Relaxed structures from a DFT study of gaseous InCl3(PH3); name: trichloro(phosphine)indium

They can include metastable forms and fragments. An ion may have rearranged or come apart. Learned potentials proposed many of the starting structures.

The neutral form of InCl3(PH3) (3 Cl, 3 H, 1 In and 1 P atoms, singlet), relaxed in ωB97X-D3(BJ):
8
pbc="F F F"
In -0.846 -1.097 -0.351
Cl 0.779 -2.544 -1.154
Cl -2.199 -0.031 -1.902
Cl -1.746 -1.534 1.741
P 0.719 0.934 0.299
H 1.719 0.689 1.252
H 1.473 1.514 -0.732
H 0.102 2.069 0.847

The cation of InCl3(PH3) (3 Cl, 3 H, 1 In and 1 P atoms, charge +1, doublet), relaxed in ωB97X-D3(BJ):
8
pbc="F F F"
In -1.22 -1.742 -0.367
Cl 0.824 -1.503 -1.345
Cl -1.428 0.245 0.933
Cl -2.892 -3.227 -0.348
P 0.956 1.238 0.382
H 2.331 0.946 0.345
H 0.627 1.741 -0.879
H 0.802 2.301 1.28

The anion of InCl3(PH3) (3 Cl, 3 H, 1 In and 1 P atoms, charge -1, doublet), relaxed in ωB97X-D3(BJ):
8
pbc="F F F"
In -1.426 -1.366 1.103
Cl 0.93 -1.727 0.624
Cl -2.315 -0.15 -0.807
Cl -2.495 -3.542 1.129
P 1.357 1.774 0.045
H 2.274 0.95 -0.645
H 0.212 1.217 -0.564
H 1.463 2.845 -0.885
